Relaxed structures from a DFT study of interstitial H at the C core of the basal 90° Shockley partial in SiC (P63mc)

They can include metastable forms and reference structures, such as a clean host or a free molecule. Learned potentials proposed many of the starting structures, and made any amorphous part.

The defect in the dipole's cell (C448HSi448, charge -1), relaxed in r2SCAN:
897
Lattice="19.5527 -20.1928 -1.5565 17.7566 20.1928 1.5522 0 0 12.3107" pbc="T T T"
C 8.882 -5.49 -0.053
Si 8.861 -2.338 -0.113
C 17.576 -17.964 -0.012
Si 19.369 -17.343 -0.006
C 19.453 -15.449 -0.008
Si 15.939 -14.792 -0.01
Si 21.244 -14.827 -0.009
C 15.969 -12.902 -0.011
C 21.283 -12.922 -0.012
Si 14.206 -12.269 -0.012
Si 19.513 -12.288 -0.011
Si 24.854 -12.315 -0.018
C 14.204 -10.396 -0.013
C 19.521 -10.396 -0.012
C 24.866 -10.401 -0.014
Si 12.428 -9.78 -0.014
Si 17.743 -9.764 -0.012
Si 23.085 -9.759 -0.013
Si 28.433 -9.766 -0.016
C 12.41 -7.907 -0.019
C 17.722 -7.872 -0.013
C 23.077 -7.847 -0.011
C 28.442 -7.834 -0.009
Si 8.882 -7.337 -0.03
Si 14.17 -7.274 -0.014
Si 19.491 -7.241 -0.012
Si 24.859 -7.201 -0.01
Si 30.233 -7.209 -0.017
C 14.13 -5.4 -0.013
C 19.44 -5.351 -0.012
C 24.831 -5.288 -0.006
C 30.259 -5.29 -0.021
Si 5.404 -4.81 -0.01
Si 10.626 -4.83 -0.028
Si 15.875 -4.744 -0.013
Si 21.205 -4.707 -0.013
Si 32.079 -4.691 -0.011
Si 26.62 -4.62 0.029
C 10.606 -2.979 -0.037
C 5.479 -2.928 -0.001
C 15.781 -2.855 -0.009
C 21.093 -2.812 -0.016
C 32.159 -2.784 -0.016
Si 3.78 -2.237 0.022
Si 13.991 -2.246 -0.011
Si 19.274 -2.198 -0.012
Si 24.646 -2.117 0.009
Si 30.373 -2.108 -0.029
C 13.812 -0.36 0.013
C 19.072 -0.312 -0.01
C 36.002 -0.304 -0.003
Si 11.999 0.231 0.025
C 26.566 -2.685 0.089
C 4.03 -0.35 0.083
Si 5.939 0.217 0.139
Si 27.173 0.539 0.368
Si 9.308 0.201 1.27
C 8.042 -3.069 1.426
Si 25.084 0.536 1.4
C 20.226 -17.98 1.536
C 22.118 -15.467 1.533
C 16.805 -15.43 1.528
Si 23.922 -14.857 1.526
Si 18.584 -14.807 1.528
C 13.326 -12.879 1.528
C 18.622 -12.911 1.527
C 23.954 -12.942 1.523
Si 16.856 -12.279 1.526
Si 22.18 -12.298 1.526
C 11.549 -10.405 1.526
C 16.859 -10.396 1.525
C 22.191 -10.396 1.527
C 27.54 -10.412 1.523
Si 9.772 -9.799 1.525
Si 15.084 -9.771 1.526
Si 20.409 -9.763 1.527
Si 25.761 -9.758 1.525
C 9.763 -7.936 1.515
C 15.063 -7.889 1.523
C 20.393 -7.863 1.527
C 25.762 -7.834 1.528
Si 11.523 -7.304 1.521
Si 16.824 -7.253 1.525
Si 22.169 -7.227 1.527
Si 27.549 -7.191 1.534
C 6.243 -5.468 1.527
C 11.498 -5.44 1.518
C 16.775 -5.369 1.526
C 22.122 -5.332 1.528
C 27.557 -5.27 1.545
Si 8.017 -4.889 1.484
Si 13.233 -4.771 1.52
Si 18.529 -4.725 1.526
Si 23.895 -4.678 1.531
Si 29.384 -4.658 1.532
C 13.154 -2.884 1.525
C 18.419 -2.832 1.527
C 23.781 -2.783 1.532
C 29.453 -2.76 1.533
Si 11.369 -2.283 1.508
Si 16.614 -2.214 1.531
Si 21.945 -2.176 1.528
Si 33.113 -2.174 1.528
C 16.409 -0.329 1.547
C 21.704 -0.293 1.525
C 33.354 -0.281 1.501
Si 19.905 0.328 1.532
Si 35.156 0.336 1.526
Si 29.925 0.396 1.524
C 8.963 2.108 1.456
C 14.39 2.179 1.538
C 19.733 2.221 1.534
C 24.915 2.387 1.548
Si 10.748 2.747 1.514
Si 16.158 2.821 1.535
Si 21.475 2.866 1.535
Si 31.857 2.896 1.544
C 5.249 4.69 1.541
C 10.692 4.657 1.527
C 16.073 4.713 1.536
C 21.401 4.75 1.542
C 31.921 4.782 1.543
Si 7.059 5.299 1.514
Si 12.47 5.311 1.533
Si 17.842 5.355 1.538
Si 23.151 5.405 1.549
Si 28.428 5.462 1.548
C 7.078 7.226 1.529
C 12.446 7.224 1.537
C 17.801 7.25 1.541
C 23.121 7.283 1.547
C 28.427 7.326 1.543
Si 10.655 7.848 1.535
Si 16.014 7.868 1.54
Si 21.344 7.888 1.543
Si 26.652 7.921 1.548
C 10.658 9.769 1.54
C 16.007 9.763 1.543
C 21.328 9.764 1.543
C 26.644 9.78 1.54
Si 14.229 10.4 1.542
Si 19.558 10.396 1.544
Si 24.868 10.389 1.542
C 14.249 12.307 1.546
C 19.569 12.286 1.546
C 24.865 12.254 1.539
Si 16.038 12.928 1.547
Si 21.345 12.899 1.546
C 21.382 14.779 1.549
C 2.877 -2.874 1.552
Si 6.363 -2.365 1.556
Si 27.662 -2.094 1.606
C 11.133 -0.406 1.556
C 1.33 -0.318 1.558
Si 3.142 0.297 1.576
Si 14.583 0.285 1.565
C 3.349 2.191 1.558
C 30.083 2.29 1.558
Si 5.185 2.783 1.553
Si 26.665 2.993 1.6
C 26.668 4.849 1.573
C 16.091 14.822 1.551
Si 17.887 15.449 1.553
C 17.996 17.344 1.56
Si 16.25 17.994 1.555
C 28.155 -0.239 1.737
C 6.716 -0.535 1.812
C 8.254 -0.534 2.582
Si 8.79 -2.359 2.938
C 8.876 -5.49 3.038
Si 10.61 -4.82 3.048
Si 24.688 -2.121 3.041
C 24.42 -0.237 2.996
C 30.816 -0.249 3.014
Si 22.565 0.36 3.042
Si 7.943 2.717 2.992
C 7.953 4.643 3.037
C 17.57 -17.963 3.067
Si 19.363 -17.341 3.071
C 19.45 -15.447 3.068
Si 15.949 -14.779 3.068
Si 21.241 -14.823 3.068
C 15.976 -12.894 3.067
C 21.281 -12.92 3.066
Si 14.208 -12.272 3.068
Si 19.511 -12.288 3.067
Si 24.856 -12.315 3.06
C 14.205 -10.399 3.065
C 19.52 -10.395 3.066
C 24.867 -10.401 3.064
Si 12.43 -9.785 3.062
Si 17.742 -9.765 3.065
Si 23.085 -9.759 3.065
Si 28.433 -9.764 3.064
C 12.414 -7.916 3.055
C 17.721 -7.873 3.064
C 23.078 -7.847 3.066
C 28.441 -7.833 3.073
Si 8.882 -7.34 3.054
Si 14.17 -7.275 3.059
Si 19.49 -7.242 3.065
Si 24.86 -7.202 3.067
Si 30.233 -7.209 3.075
C 14.13 -5.399 3.056
C 19.438 -5.352 3.065
C 24.834 -5.291 3.067
C 30.26 -5.291 3.084
Si 5.401 -4.821 3.077
Si 15.872 -4.742 3.063
Si 21.202 -4.709 3.066
Si 32.085 -4.699 3.075
Si 26.623 -4.623 3.074
C 5.477 -2.947 3.097
C 10.565 -2.931 3.052
C 15.77 -2.85 3.066
C 21.087 -2.817 3.065
C 32.178 -2.803 3.079
C 26.575 -2.69 3.077
Si 3.773 -2.25 3.094
Si 13.972 -2.242 3.068
Si 19.27 -2.199 3.066
Si 30.41 -2.112 3.07
C 3.954 -0.352 3.123
C 13.707 -0.362 3.119
C 19.061 -0.314 3.063
C 35.99 -0.302 3.078
Si 0.495 0.32 3.097
Si 17.261 0.312 3.072
Si 32.559 0.361 3.052
C 6.064 2.127 3.084
C 11.668 2.122 3.08
C 17.08 2.206 3.07
C 22.362 2.247 3.076
C 32.708 2.256 3.077
C 27.528 2.379 3.147
Si 2.486 2.827 3.097
Si 13.457 2.78 3.079
Si 18.832 2.844 3.071
Si 24.076 2.931 3.098
Si 34.483 2.872 3.077
Si 29.278 3.001 3.092
C 13.381 4.681 3.074
C 18.747 4.731 3.076
C 24.035 4.802 3.099
C 29.301 4.854 3.082
Si 9.76 5.274 3.062
Si 15.16 5.333 3.076
Si 20.505 5.374 3.079
Si 25.786 5.448 3.106
Si 31.071 5.44 3.082
C 9.759 7.206 3.073
C 15.124 7.238 3.079
C 20.466 7.262 3.081
C 25.772 7.313 3.091
Si 7.978 7.857 3.071
Si 13.334 7.857 3.078
Si 18.685 7.878 3.08
Si 23.996 7.906 3.086
Si 29.311 7.925 3.082
C 13.332 9.765 3.081
C 18.672 9.764 3.082
C 23.983 9.771 3.081
Si 11.553 10.415 3.08
Si 16.898 10.398 3.082
Si 22.21 10.39 3.082
C 11.567 12.341 3.084
C 16.916 12.296 3.085
C 22.211 12.266 3.084
Si 13.364 12.949 3.084
Si 18.697 12.917 3.086
Si 23.985 12.866 3.079
C 13.408 14.85 3.086
C 18.747 14.806 3.091
Si 20.534 15.427 3.091
Si 15.218 15.466 3.089
C 15.321 17.364 3.091
Si 18.903 17.978 3.101
Si 5.752 0.233 3.179
Si 11.814 0.22 3.15
Si 27.877 0.566 3.442
Si 8.316 0.205 4.347
C 8.048 -3.012 4.528
Si 29.969 0.542 4.472
C 8.793 2.079 4.525
C 20.222 -17.977 4.609
Si 22.032 -17.359 4.614
C 22.116 -15.463 4.606
C 16.803 -15.433 4.607
Si 23.918 -14.851 4.601
Si 18.583 -14.809 4.609
C 13.324 -12.886 4.607
C 18.622 -12.912 4.606
C 23.952 -12.938 4.599
Si 16.857 -12.278 4.607
Si 22.179 -12.297 4.604
C 11.551 -10.406 4.603
C 16.859 -10.395 4.605
C 22.191 -10.395 4.604
C 27.539 -10.412 4.6
Si 9.774 -9.805 4.602
Si 15.083 -9.769 4.603
Si 20.41 -9.761 4.604
Si 25.761 -9.758 4.603
C 9.766 -7.946 4.591
C 15.061 -7.886 4.6
C 20.394 -7.861 4.604
C 25.761 -7.832 4.607
Si 11.526 -7.315 4.59
Si 16.823 -7.253 4.602
Si 22.171 -7.225 4.604
Si 27.544 -7.182 4.612
C 6.252 -5.466 4.608
C 11.505 -5.453 4.581
C 16.773 -5.369 4.601
C 22.129 -5.327 4.604
C 27.535 -5.246 4.624
Si 8.016 -4.868 4.571
Si 13.244 -4.79 4.597
Si 18.528 -4.725 4.603
Si 23.906 -4.671 4.604
Si 29.338 -4.607 4.609
C 2.876 -2.868 4.631
C 13.179 -2.911 4.601
C 18.417 -2.833 4.603
C 23.816 -2.767 4.595
C 29.336 -2.632 4.605
Si 11.405 -2.359 4.617
Si 6.366 -2.301 4.63
Si 16.615 -2.215 4.603
Si 21.958 -2.173 4.596
Si 33.122 -2.175 4.61
C 1.344 -0.318 4.646
C 16.422 -0.329 4.606
C 21.708 -0.293 4.571
C 33.353 -0.282 4.607
Si 14.606 0.288 4.615
Si 19.91 0.329 4.589
Si 35.15 0.338 4.618
Si 25.125 0.387 4.597
C 3.361 2.188 4.642
C 14.409 2.182 4.608
C 19.731 2.221 4.607
C 24.962 2.285 4.63
C 30.141 2.392 4.621
Si 10.685 2.678 4.595
Si 5.201 2.778 4.639
Si 16.17 2.825 4.609
Si 21.47 2.866 4.611
Si 31.891 2.939 4.618
C 10.657 4.618 4.607
C 5.254 4.686 4.622
C 16.079 4.715 4.613
C 21.399 4.752 4.618
C 26.665 4.835 4.648
C 31.941 4.811 4.619
Si 7.064 5.291 4.595
Si 12.454 5.292 4.61
Si 17.845 5.357 4.615
Si 23.145 5.418 4.625
Si 28.428 5.451 4.631
C 7.08 7.221 4.608
C 12.437 7.215 4.615
C 17.803 7.252 4.618
C 23.117 7.291 4.624
C 28.428 7.319 4.623
Si 10.653 7.851 4.612
Si 16.016 7.87 4.617
Si 21.342 7.891 4.621
Si 26.653 7.918 4.627
C 10.658 9.771 4.618
C 16.007 9.765 4.62
C 21.327 9.766 4.621
C 26.645 9.777 4.618
Si 14.229 10.403 4.619
Si 19.556 10.396 4.621
Si 24.868 10.386 4.62
C 14.249 12.31 4.623
C 19.567 12.285 4.624
C 24.865 12.253 4.617
Si 16.038 12.929 4.624
Si 21.343 12.897 4.624
C 16.09 14.823 4.627
C 21.38 14.775 4.629
Si 17.886 15.45 4.63
C 17.993 17.347 4.637
Si 16.246 17.994 4.632
Si 27.382 -2.065 4.672
C 6.565 -0.405 4.731
Si 3.166 0.296 4.676
Si 26.672 2.975 4.674
C 11.016 -0.531 4.816
C 26.898 -0.233 4.798
C 9.475 -0.554 5.552
Si 8.969 -2.384 5.994
C 17.575 -17.964 6.143
Si 19.367 -17.343 6.149
C 19.453 -15.449 6.147
Si 15.939 -14.793 6.145
Si 21.243 -14.825 6.148
C 15.97 -12.903 6.144
C 21.283 -12.921 6.144
Si 14.206 -12.27 6.144
Si 19.513 -12.288 6.144
Si 24.854 -12.315 6.139
C 14.205 -10.398 6.142
C 19.521 -10.396 6.143
C 24.866 -10.401 6.142
Si 12.429 -9.784 6.142
Si 17.743 -9.764 6.143
Si 23.085 -9.758 6.143
Si 28.433 -9.765 6.14
C 12.411 -7.911 6.137
C 17.722 -7.872 6.141
C 23.077 -7.847 6.144
C 28.441 -7.834 6.146
Si 8.882 -7.349 6.127
Si 14.17 -7.276 6.14
Si 19.491 -7.241 6.142
Si 24.859 -7.201 6.146
Si 30.233 -7.209 6.138
C 8.888 -5.504 6.104
C 14.131 -5.401 6.14
C 19.44 -5.352 6.141
C 24.831 -5.288 6.15
C 30.258 -5.29 6.134
Si 10.642 -4.881 6.138
Si 5.403 -4.813 6.144
Si 15.876 -4.745 6.141
Si 21.205 -4.708 6.141
Si 32.078 -4.691 6.144
C 10.653 -3.053 6.144
C 15.781 -2.855 6.144
C 21.096 -2.812 6.137
C 32.159 -2.784 6.14
Si 13.993 -2.249 6.144
Si 19.277 -2.198 6.138
Si 30.373 -2.108 6.127
C 19.082 -0.312 6.135
C 24.241 -0.262 6.1
C 35.996 -0.304 6.149
C 30.638 -0.216 6.079
Si 17.274 0.313 6.139
Si 22.498 0.35 6.123
Si 32.492 0.372 6.125
C 11.701 2.124 6.128
C 17.084 2.206 6.147
C 22.352 2.246 6.147
Si 7.957 2.716 6.109
Si 13.476 2.795 6.138
Si 18.836 2.843 6.149
C 7.959 4.643 6.134
C 13.389 4.69 6.148
Si 9.761 5.278 6.143
Si 7.978 7.858 6.149
Si 26.62 -4.62 6.185
C 5.477 -2.93 6.153
C 26.566 -2.685 6.245
Si 3.778 -2.24 6.176
Si 24.647 -2.117 6.164
C 13.806 -0.361 6.155
C 4.031 -0.347 6.237
Si 12 0.229 6.191
Si 0.482 0.323 6.168
C 6.094 2.14 6.197
C 32.696 2.258 6.156
C 27.517 2.355 6.226
Si 24.07 2.935 6.152
Si 29.27 2.949 6.175
Si 34.479 2.869 6.159
C 18.749 4.731 6.154
C 24.032 4.804 6.157
C 29.295 4.822 6.169
Si 15.165 5.339 6.15
Si 20.506 5.374 6.157
Si 25.785 5.445 6.18
Si 31.064 5.428 6.16
C 9.76 7.209 6.15
C 15.127 7.241 6.155
C 20.467 7.262 6.16
C 25.772 7.311 6.168
Si 13.335 7.857 6.152
Si 18.686 7.879 6.158
Si 23.996 7.905 6.164
Si 29.312 7.925 6.159
C 13.334 9.764 6.157
C 18.672 9.765 6.16
C 23.984 9.769 6.16
Si 11.555 10.411 6.158
Si 16.898 10.399 6.16
Si 22.211 10.39 6.16
C 11.573 12.33 6.162
C 16.915 12.297 6.163
C 22.214 12.268 6.162
Si 13.367 12.946 6.164
Si 18.697 12.918 6.164
Si 23.989 12.866 6.158
C 13.413 14.846 6.168
C 18.746 14.807 6.168
Si 20.533 15.429 6.17
Si 15.22 15.465 6.167
C 15.326 17.363 6.171
Si 18.903 17.979 6.181
Si 5.916 0.241 6.307
Si 27.173 0.539 6.524
Si 9.421 0.2 7.406
C 8.066 -3.026 7.539
Si 8.026 -4.871 7.625
Si 25.084 0.535 7.556
C 8.98 2.093 7.587
C 20.225 -17.981 7.692
C 22.118 -15.468 7.689
C 16.805 -15.431 7.684
Si 23.921 -14.857 7.684
Si 18.584 -14.808 7.685
C 13.327 -12.879 7.683
C 18.623 -12.911 7.683
C 23.953 -12.942 7.68
Si 16.857 -12.279 7.682
Si 22.179 -12.298 7.683
C 11.55 -10.405 7.683
C 16.86 -10.396 7.681
C 22.191 -10.396 7.682
C 27.54 -10.413 7.678
Si 9.773 -9.802 7.682
Si 15.084 -9.772 7.681
Si 20.409 -9.763 7.682
Si 25.761 -9.759 7.681
C 9.764 -7.939 7.673
C 15.064 -7.89 7.678
C 20.393 -7.863 7.682
C 25.762 -7.835 7.684
Si 11.528 -7.316 7.683
Si 16.825 -7.254 7.68
Si 22.169 -7.228 7.682
Si 27.549 -7.191 7.689
C 6.252 -5.458 7.679
C 11.509 -5.457 7.686
C 16.778 -5.371 7.679
C 22.122 -5.332 7.683
C 27.557 -5.27 7.701
Si 13.243 -4.781 7.68
Si 18.532 -4.726 7.68
Si 23.895 -4.678 7.686
Si 29.383 -4.658 7.688
C 2.869 -2.876 7.7
C 13.177 -2.892 7.686
C 18.428 -2.834 7.678
C 23.781 -2.783 7.687
C 29.453 -2.76 7.688
Si 6.365 -2.357 7.695
Si 11.402 -2.303 7.675
Si 16.629 -2.215 7.679
Si 21.945 -2.176 7.682
Si 33.112 -2.174 7.684
C 11.2 -0.415 7.72
C 1.315 -0.318 7.704
C 16.448 -0.329 7.677
C 21.704 -0.293 7.679
C 33.353 -0.281 7.657
Si 3.118 0.303 7.719
Si 14.648 0.291 7.683
Si 19.907 0.328 7.685
Si 35.154 0.336 7.681
Si 29.925 0.395 7.68
C 3.342 2.195 7.709
C 14.408 2.185 7.682
C 19.734 2.221 7.689
C 30.083 2.29 7.713
C 24.915 2.387 7.704
Si 5.177 2.798 7.707
Si 10.769 2.755 7.663
Si 16.17 2.827 7.686
Si 21.475 2.865 7.69
Si 31.857 2.896 7.7
C 5.245 4.699 7.695
C 10.694 4.66 7.68
C 16.079 4.717 7.69
C 21.402 4.75 7.697
C 26.668 4.849 7.728
C 31.921 4.782 7.699
Si 7.058 5.299 7.672
Si 12.474 5.315 7.688
Si 17.845 5.358 7.693
Si 23.151 5.405 7.705
Si 28.428 5.462 7.703
C 7.078 7.225 7.685
C 12.446 7.227 7.692
C 17.803 7.252 7.696
C 23.121 7.283 7.703
C 28.428 7.326 7.698
Si 10.655 7.849 7.692
Si 16.016 7.87 7.695
Si 21.344 7.888 7.699
Si 26.652 7.919 7.704
C 10.658 9.77 7.696
C 16.007 9.765 7.698
C 21.329 9.765 7.699
C 26.644 9.778 7.697
Si 14.229 10.4 7.698
Si 19.558 10.396 7.699
Si 24.868 10.385 7.698
C 14.249 12.307 7.702
C 19.569 12.285 7.702
C 24.865 12.25 7.696
Si 16.037 12.928 7.703
Si 21.345 12.898 7.701
C 16.089 14.822 7.706
C 21.382 14.778 7.704
Si 17.885 15.448 7.708
C 17.991 17.344 7.714
Si 16.247 17.994 7.709
Si 27.662 -2.094 7.762
Si 26.665 2.993 7.756
C 6.734 -0.523 7.924
C 28.155 -0.239 7.892
C 8.273 -0.525 8.675
Si 8.795 -2.348 9.09
Si 7.947 2.693 9.145
C 17.571 -17.964 9.223
Si 19.365 -17.342 9.228
C 19.451 -15.448 9.225
Si 15.95 -14.779 9.223
Si 21.242 -14.825 9.225
C 15.977 -12.895 9.223
C 21.282 -12.922 9.222
Si 14.208 -12.272 9.223
Si 19.512 -12.288 9.222
Si 24.857 -12.318 9.216
C 14.206 -10.399 9.221
C 19.52 -10.396 9.221
C 24.868 -10.403 9.22
Si 12.431 -9.785 9.221
Si 17.742 -9.765 9.221
Si 23.086 -9.76 9.221
Si 28.433 -9.765 9.22
C 12.417 -7.917 9.218
C 17.721 -7.873 9.22
C 23.078 -7.847 9.221
C 28.441 -7.834 9.229
Si 8.881 -7.33 9.207
Si 14.174 -7.278 9.216
Si 19.49 -7.242 9.22
Si 24.86 -7.203 9.222
Si 30.233 -7.209 9.23
C 8.875 -5.474 9.186
C 14.138 -5.404 9.213
C 19.439 -5.353 9.221
C 24.834 -5.291 9.222
C 30.26 -5.291 9.239
Si 5.4 -4.818 9.226
Si 10.613 -4.815 9.206
Si 15.881 -4.745 9.218
Si 21.203 -4.709 9.221
Si 32.085 -4.699 9.23
Si 26.623 -4.623 9.23
C 5.471 -2.947 9.23
C 10.569 -2.924 9.202
C 15.794 -2.855 9.218
C 21.088 -2.817 9.22
C 32.178 -2.803 9.235
C 26.574 -2.69 9.232
Si 3.765 -2.249 9.236
Si 14.01 -2.243 9.219
Si 19.273 -2.2 9.221
Si 24.687 -2.121 9.197
Si 30.411 -2.112 9.225
C 3.92 -0.352 9.248
C 13.841 -0.355 9.214
C 19.064 -0.316 9.218
C 35.989 -0.302 9.233
C 24.418 -0.238 9.153
C 30.817 -0.249 9.17
Si 12.031 0.241 9.219
Si 17.268 0.311 9.224
Si 22.562 0.36 9.199
Si 32.56 0.361 9.209
C 6.057 2.13 9.223
C 11.704 2.128 9.211
C 17.081 2.205 9.226
C 22.36 2.246 9.232
C 32.708 2.256 9.233
Si 13.477 2.795 9.226
Si 18.833 2.844 9.227
Si 34.484 2.872 9.234
Si 29.278 3.001 9.248
C 7.956 4.628 9.189
C 13.392 4.69 9.227
C 18.748 4.731 9.231
C 29.301 4.854 9.238
Si 9.761 5.267 9.218
Si 15.166 5.339 9.231
Si 20.505 5.374 9.235
Si 31.071 5.44 9.237
C 9.759 7.202 9.229
C 15.127 7.242 9.234
C 20.466 7.263 9.237
C 25.772 7.313 9.247
Si 7.979 7.856 9.227
Si 13.335 7.857 9.234
Si 18.686 7.879 9.236
Si 23.996 7.906 9.242
Si 29.311 7.924 9.238
C 13.332 9.765 9.237
C 18.672 9.765 9.237
C 23.984 9.771 9.238
Si 11.553 10.415 9.236
Si 16.898 10.398 9.237
Si 22.211 10.392 9.238
C 11.567 12.341 9.24
C 16.915 12.296 9.24
C 22.215 12.27 9.239
Si 13.364 12.949 9.239
Si 18.696 12.917 9.241
Si 23.989 12.871 9.234
C 13.408 14.85 9.241
C 18.745 14.805 9.245
Si 20.531 15.426 9.245
Si 15.217 15.466 9.244
C 15.32 17.365 9.246
Si 5.707 0.242 9.277
Si 0.492 0.319 9.252
C 27.528 2.379 9.302
Si 2.485 2.827 9.254
Si 24.075 2.931 9.254
C 24.034 4.802 9.255
Si 25.785 5.447 9.262
Si 18.897 17.978 9.252
Si 27.877 0.566 9.597
Si 8.214 0.186 10.572
Si 29.969 0.542 10.628
C 9.765 -7.937 10.745
Si 11.525 -7.303 10.748
C 11.504 -5.437 10.74
Si 8.011 -4.849 10.722
C 8.029 -2.998 10.668
C 13.2 -2.918 10.749
Si 11.437 -2.333 10.748
C 21.704 -0.293 10.729
Si 19.903 0.327 10.749
C 8.794 2.055 10.682
Si 10.693 2.653 10.74
C 20.226 -17.98 10.766
C 22.118 -15.467 10.762
C 16.803 -15.433 10.762
Si 23.922 -14.857 10.757
Si 18.584 -14.809 10.764
C 13.323 -12.885 10.762
C 18.622 -12.912 10.762
C 23.954 -12.942 10.755
Si 16.857 -12.279 10.762
Si 22.18 -12.299 10.759
C 11.55 -10.405 10.759
C 16.86 -10.395 10.761
C 22.192 -10.396 10.76
C 27.539 -10.414 10.755
Si 9.773 -9.799 10.757
Si 15.084 -9.769 10.76
Si 20.41 -9.762 10.76
Si 25.762 -9.759 10.758
C 15.063 -7.887 10.758
C 20.394 -7.861 10.76
C 25.761 -7.833 10.762
Si 16.825 -7.253 10.759
Si 22.171 -7.225 10.76
Si 27.544 -7.182 10.768
C 6.249 -5.461 10.76
C 16.776 -5.37 10.759
C 22.129 -5.327 10.76
C 27.534 -5.246 10.78
Si 13.252 -4.788 10.751
Si 18.53 -4.726 10.76
Si 23.906 -4.671 10.759
Si 29.338 -4.607 10.764
C 2.88 -2.868 10.784
C 18.422 -2.834 10.761
C 23.815 -2.767 10.751
C 29.336 -2.632 10.76
Si 6.342 -2.293 10.765
Si 16.623 -2.216 10.763
Si 21.956 -2.174 10.753
Si 33.124 -2.175 10.766
Si 27.382 -2.065 10.827
C 11.403 -0.49 10.753
C 6.443 -0.405 10.798
C 1.344 -0.319 10.799
H 10.334 -0.294 10.819
C 16.436 -0.331 10.768
C 33.354 -0.282 10.764
Si 3.17 0.29 10.828
Si 14.629 0.288 10.773
Si 35.153 0.337 10.775
Si 25.124 0.387 10.752
C 3.363 2.183 10.795
C 14.41 2.183 10.765
C 19.728 2.22 10.765
C 24.962 2.285 10.785
C 30.141 2.392 10.776
Si 5.205 2.767 10.793
Si 16.17 2.824 10.766
Si 21.468 2.865 10.768
Si 31.891 2.939 10.773
Si 26.671 2.975 10.829
C 10.659 4.604 10.757
C 5.256 4.679 10.777
C 16.08 4.715 10.769
C 21.398 4.751 10.773
C 26.665 4.835 10.804
C 31.941 4.811 10.775
Si 7.067 5.281 10.75
Si 12.455 5.288 10.764
Si 17.846 5.357 10.771
Si 23.144 5.418 10.781
Si 28.428 5.451 10.787
C 7.081 7.215 10.761
C 12.437 7.212 10.769
C 17.803 7.252 10.774
C 23.117 7.291 10.78
C 28.427 7.319 10.779
Si 10.653 7.848 10.768
Si 16.016 7.87 10.773
Si 21.341 7.891 10.777
Si 26.653 7.919 10.783
C 10.658 9.769 10.773
C 16.007 9.765 10.776
C 21.327 9.767 10.777
C 26.644 9.778 10.774
Si 14.229 10.402 10.775
Si 19.556 10.397 10.777
Si 24.869 10.389 10.775
C 14.249 12.31 10.778
C 19.567 12.285 10.779
C 24.866 12.257 10.772
Si 16.038 12.929 10.779
Si 21.343 12.898 10.779
C 16.09 14.823 10.782
C 21.379 14.775 10.781
Si 17.886 15.45 10.785
C 17.993 17.348 10.792
Si 16.245 17.994 10.788
C 26.898 -0.233 10.953
C 8.848 -0.557 12.05
C 30.638 -0.216 12.234
C 24.24 -0.262 12.256
Si 0.492 0.32 12.327
Si 17.258 0.311 12.312
Si 22.497 0.35 12.279
Si 32.493 0.372 12.281
C 11.691 2.121 12.288
C 17.078 2.204 12.309
C 22.352 2.246 12.302
C 32.696 2.258 12.311
Si 7.959 2.701 12.27
Si 2.485 2.828 12.327
Si 13.466 2.789 12.297
Si 18.832 2.841 12.307
Si 24.07 2.935 12.307
Si 29.27 2.95 12.33
Si 34.48 2.869 12.315
C 7.96 4.636 12.288
C 13.387 4.686 12.304
C 18.747 4.729 12.31
C 24.032 4.804 12.313
C 29.295 4.823 12.324
Si 9.762 5.269 12.296
Si 15.163 5.336 12.306
Si 20.505 5.373 12.313
Si 25.785 5.446 12.336
Si 31.064 5.429 12.315
C 9.761 7.204 12.304
C 15.126 7.239 12.31
C 20.466 7.262 12.315
C 25.771 7.312 12.323
Si 7.979 7.854 12.302
Si 13.335 7.855 12.308
Si 18.685 7.878 12.314
Si 23.996 7.906 12.319
Si 29.311 7.926 12.315
C 13.334 9.763 12.312
C 18.672 9.764 12.315
C 23.984 9.771 12.315
Si 11.555 10.41 12.313
Si 16.898 10.398 12.315
Si 22.211 10.392 12.316
C 11.573 12.329 12.318
C 16.915 12.297 12.318
C 22.214 12.269 12.317
Si 13.367 12.946 12.319
Si 18.697 12.918 12.319
Si 23.989 12.871 12.313
C 13.414 14.846 12.323
C 18.747 14.807 12.323
Si 20.534 15.43 12.324
Si 15.221 15.465 12.323
C 15.328 17.363 12.327
Si 18.905 17.979 12.335
C 6.101 2.126 12.35
C 27.517 2.355 12.381
